Relaxed structures: LiMgInO3

Films of LiMgInO3 with (010) faces were cut to different thicknesses. Each has the bulk's composition, and bare surfaces. Indices refer to the conventional cell of the ordered crystal (Imm2). The in-plane lattice was held at the bulk's, and all atoms relaxed.

LiMgInO3 (Imm2), relaxed in HSE06 (VASP):
{"group": "Imm2", "cell": {"a": 3.098, "b": 4.255, "c": 9.298}, "sites": [["In", "2a", 0, 0, 0.6733], ["Li", "2a", 0, 0, 0.9986], ["Mg", "2a", 0, 0, 0.3485], ["O", "2b", 0, 0.5, 0.0076], ["O", "2b", 0, 0.5, 0.3397], ["O", "2b", 0, 0.5, 0.6947]]}

The (010) surface of LiMgInO3 (Imm2), 4.3 Å film, relaxed in HSE06 (VASP):
12
Lattice="9.2864 0 0 0 3.0974 0 0 0 15.1382" pbc="T T F"
O 0.051 0 6.401
Li 4.896 1.549 6.37
O 3.053 0 6.453
O 6.409 0 6.472
In 1.597 1.549 6.545
Mg 7.79 1.549 6.581
Mg 3.146 0 8.558
In 6.241 0 8.593
O 1.766 1.549 8.666
O 4.694 1.549 8.737
O 7.696 1.549 8.685
Li 0.253 0 8.768

The (010) surface of LiMgInO3 (Imm2), 4.3 Å film, relaxed in PBEsol (VASP):
12
Lattice="9.2826 0 0 0 3.0991 0 0 0 15.1382" pbc="T T F"
O 0.044 0 6.4
Li 4.871 1.55 6.374
O 3.077 0 6.456
O 6.405 0 6.459
In 1.602 1.55 6.55
Mg 7.787 1.55 6.567
Mg 3.145 0 8.571
In 6.244 0 8.589
O 1.763 1.55 8.679
O 4.685 1.55 8.738
O 7.719 1.55 8.683
Li 0.229 0 8.764

The (010) surface of LiMgInO3 (Imm2), 4.3 Å film, relaxed in r2SCAN (VASP):
12
Lattice="9.2766 0 0 0 3.0963 0 0 0 15.1382" pbc="T T F"
O 0.043 0 6.393
Li 4.868 1.548 6.38
O 3.077 0 6.462
O 6.402 0 6.473
In 1.602 1.548 6.539
Mg 7.779 1.548 6.567
Mg 3.141 0 8.571
In 6.24 0 8.6
O 1.764 1.548 8.665
O 4.682 1.548 8.745
O 7.715 1.548 8.677
Li 0.229 0 8.759

The (010) surface of LiMgInO3 (Imm2), 6.4 Å film, relaxed in HSE06 (VASP):
18
Lattice="9.2864 0 0 0 3.0974 0 0 0 17.2764" pbc="T T F"
O 0.07 0 6.362
O 3.044 0 6.485
O 6.44 0 6.523
In 1.608 1.549 6.513
Li 4.864 1.549 6.492
Mg 7.793 1.549 6.565
Li 0.005 0 8.638
Mg 3.216 0 8.638
In 6.252 0 8.638
O 1.73 1.549 8.638
O 4.678 1.549 8.638
O 7.868 1.549 8.638
Mg 7.793 1.549 10.712
O 3.044 0 10.791
O 6.44 0 10.753
In 1.608 1.549 10.764
Li 4.864 1.549 10.784
O 0.07 0 10.914

The (010) surface of LiMgInO3 (Imm2), 6.4 Å film, relaxed in PBEsol (VASP):
18
Lattice="9.2826 0 0 0 3.0991 0 0 0 17.2764" pbc="T T F"
O 0.059 0 6.354
O 3.059 0 6.482
O 6.429 0 6.513
In 1.607 1.549 6.501
Li 4.856 1.549 6.489
Mg 7.79 1.549 6.562
Li 0.029 0 8.638
Mg 3.21 0 8.638
In 6.251 0 8.638
O 1.722 1.549 8.638
O 4.663 1.549 8.638
O 7.88 1.549 8.638
Mg 7.79 1.549 10.715
O 3.059 0 10.795
O 6.429 0 10.763
In 1.607 1.549 10.776
Li 4.856 1.549 10.787
O 0.059 0 10.922

The (010) surface of LiMgInO3 (Imm2), 6.4 Å film, relaxed in r2SCAN (VASP):
18
Lattice="9.2766 0 0 0 3.0963 0 0 0 17.2764" pbc="T T F"
O 0.062 0 6.361
O 3.062 0 6.49
O 6.432 0 6.519
In 1.609 1.548 6.503
Li 4.84 1.548 6.495
Mg 7.783 1.548 6.562
Li 0.015 0 8.638
Mg 3.214 0 8.638
In 6.246 0 8.638
O 1.728 1.548 8.638
O 4.66 1.548 8.638
O 7.872 1.548 8.638
Mg 7.783 1.548 10.715
O 3.062 0 10.786
O 6.432 0 10.757
In 1.609 1.548 10.773
Li 4.84 1.548 10.781
O 0.062 0 10.915

The (010) surface of LiMgInO3 (Imm2), 8.6 Å film, relaxed in HSE06 (VASP):
24
Lattice="9.2864 0 0 0 3.0974 0 0 0 19.4146" pbc="T T F"
O 0.066 0 6.389
O 3.034 0 6.487
O 6.447 0 6.504
In 1.601 1.549 6.535
Li 4.885 1.549 6.475
Mg 7.797 1.549 6.57
Mg 3.224 0 8.62
In 6.254 0 8.621
O 4.696 1.549 8.608
Li 9.285 0 8.713
O 1.762 1.549 8.664
O 7.826 1.549 8.662
Li 4.642 1.549 10.702
O 0.052 0 10.807
O 3.183 0 10.752
O 6.405 0 10.75
In 1.61 1.549 10.793
Mg 7.868 1.549 10.794
Mg 3.154 0 12.845
Li 0.241 0 12.94
In 6.245 0 12.879
O 1.804 1.549 12.91
O 7.677 1.549 12.927
O 4.709 1.549 13.026

The (010) surface of LiMgInO3 (Imm2), 8.6 Å film, relaxed in PBEsol (VASP):
24
Lattice="9.2826 0 0 0 3.0991 0 0 0 19.4146" pbc="T T F"
O 0.058 0 6.377
O 3.053 0 6.481
O 6.438 0 6.483
In 1.604 1.549 6.522
Li 4.869 1.549 6.463
Mg 7.795 1.549 6.558
Mg 3.219 0 8.626
In 6.25 0 8.609
O 4.682 1.549 8.602
Li 0.017 0 8.706
O 1.753 1.549 8.663
O 7.834 1.549 8.657
Li 4.658 1.549 10.709
O 0.041 0 10.813
O 3.193 0 10.758
O 6.394 0 10.752
In 1.609 1.549 10.805
Mg 7.86 1.549 10.789
Mg 3.153 0 12.857
In 6.245 0 12.892
O 1.797 1.549 12.932
O 7.694 1.549 12.933
Li 0.228 0 12.952
O 4.7 1.549 13.037

The (010) surface of LiMgInO3 (Imm2), 8.6 Å film, relaxed in r2SCAN (VASP):
24
Lattice="9.2766 0 0 0 3.0963 0 0 0 19.4146" pbc="T T F"
O 0.058 0 6.378
O 3.054 0 6.486
O 6.438 0 6.491
In 1.604 1.548 6.521
Li 4.858 1.548 6.456
Mg 7.788 1.548 6.558
Mg 3.221 0 8.624
In 6.246 0 8.614
O 4.679 1.548 8.606
Li 0.011 0 8.709
O 1.756 1.548 8.66
O 7.829 1.548 8.657
Li 4.649 1.548 10.705
O 0.04 0 10.808
O 3.19 0 10.758
O 6.394 0 10.755
In 1.607 1.548 10.8
Mg 7.859 1.548 10.79
Mg 3.15 0 12.857
In 6.242 0 12.894
O 1.8 1.548 12.924
O 7.692 1.548 12.929
Li 0.22 0 12.959
O 4.697 1.548 13.036

The (010) surface of LiMgInO3 (Imm2), 10.7 Å film, relaxed in HSE06 (VASP):
30
Lattice="9.2864 0 0 0 3.0974 0 0 0 21.5528" pbc="T T F"
O 0.069 0 6.39
O 3.042 0 6.482
O 6.441 0 6.52
In 1.606 1.549 6.525
Li 4.876 1.549 6.481
Mg 7.79 1.549 6.579
Mg 3.227 0 8.623
In 6.25 0 8.641
O 1.769 1.549 8.649
O 4.694 1.549 8.633
Li 0.015 0 8.696
O 7.824 1.549 8.664
O 0.071 0 10.776
O 3.149 0 10.776
O 6.439 0 10.776
In 1.613 1.549 10.776
Li 4.625 1.549 10.776
Mg 7.876 1.549 10.776
Li 0.015 0 12.857
Mg 3.227 0 12.929
In 6.25 0 12.912
O 1.769 1.549 12.904
O 4.694 1.549 12.92
O 7.824 1.549 12.889
O 6.441 0 15.033
In 1.606 1.549 15.028
Mg 7.79 1.549 14.974
O 3.042 0 15.071
Li 4.876 1.549 15.072
O 0.069 0 15.163

The (010) surface of LiMgInO3 (Imm2), 10.7 Å film, relaxed in PBEsol (VASP):
30
Lattice="9.2826 0 0 0 3.0991 0 0 0 21.5528" pbc="T T F"
O 0.058 0 6.375
O 3.06 0 6.47
O 6.433 0 6.496
In 1.609 1.549 6.507
Li 4.874 1.549 6.462
Mg 7.79 1.549 6.563
Mg 3.221 0 8.622
In 6.246 0 8.627
O 1.762 1.549 8.64
O 4.682 1.549 8.624
Li 0.018 0 8.684
O 7.831 1.549 8.656
O 0.058 0 10.776
O 3.155 0 10.776
O 6.424 0 10.776
In 1.608 1.549 10.776
Li 4.649 1.549 10.776
Mg 7.867 1.549 10.776
Li 0.018 0 12.868
Mg 3.221 0 12.931
In 6.246 0 12.925
O 1.762 1.549 12.913
O 4.682 1.549 12.929
O 7.831 1.549 12.897
In 1.609 1.549 15.046
Mg 7.79 1.549 14.99
O 3.06 0 15.083
O 6.433 0 15.057
Li 4.874 1.549 15.091
O 0.058 0 15.178

The (010) surface of LiMgInO3 (Imm2), 10.7 Å film, relaxed in r2SCAN (VASP):
30
Lattice="9.2766 0 0 0 3.0963 0 0 0 21.5528" pbc="T T F"
O 0.06 0 6.378
O 3.061 0 6.481
O 6.433 0 6.505
In 1.608 1.548 6.509
Li 4.853 1.548 6.461
Mg 7.782 1.548 6.566
Mg 3.225 0 8.625
In 6.242 0 8.632
O 1.763 1.548 8.642
O 4.676 1.548 8.63
Li 0.024 0 8.692
O 7.827 1.548 8.657
O 0.058 0 10.776
O 3.153 0 10.776
O 6.426 0 10.776
In 1.608 1.548 10.776
Li 4.632 1.548 10.776
Mg 7.866 1.548 10.776
Li 0.024 0 12.86
Mg 3.225 0 12.928
In 6.242 0 12.92
O 1.763 1.548 12.911
O 4.676 1.548 12.923
O 7.827 1.548 12.895
O 6.433 0 15.047
In 1.608 1.548 15.044
Mg 7.782 1.548 14.987
O 3.061 0 15.072
Li 4.853 1.548 15.091
O 0.06 0 15.174
